Relaxed crystal structures

PtSiS (R3), relaxed in r2SCAN+rVV10:
{"group": "R3", "cell": {"a": 8.193, "c": 10.03}, "sites": [["Pt", "3a", 0, 0, 0.009], ["Pt", "9b", 0.1735, 0.3261, 0.3372], ["Si", "3a", 0, 0, 0.3904], ["Si", "9b", 0.6467, 0.0779, 0.4684], ["S", "3a", 0, 0, 0.6113], ["S", "9b", 0.3511, 0.9276, 0.5393]]}

PdPt3Si4S4 (R3), relaxed in r2SCAN+rVV10:
{"group": "R3", "cell": {"a": 8.187, "c": 10.055}, "sites": [["Pd", "3a", 0, 0, 0.0093], ["Pt", "9b", 0.1794, 0.339, 0.332], ["Si", "3a", 0, 0, 0.6097], ["Si", "9b", 0.6421, 0.0708, 0.4668], ["S", "3a", 0, 0, 0.3894], ["S", "9b", 0.3486, 0.9258, 0.5392]]}

MgPtS3 (R-3), relaxed in r2SCAN+rVV10:
{"group": "R-3", "cell": {"a": 6.224, "c": 16.577}, "sites": [["Mg", "6c", 0, 0, 0.361], ["Pt", "6c", 0, 0, 0.1589], ["S", "18f", 0.3143, 0.0243, 0.2467]]}

PtSiS (P213), relaxed in optB86b-vdW:
{"group": "P2_13", "cell": {"a": 5.816}, "sites": [["Pt", "4a", 0.009, 0.009, 0.009], ["Si", "4a", 0.6083, 0.6083, 0.6083], ["S", "4a", 0.3867, 0.3867, 0.3867]]}
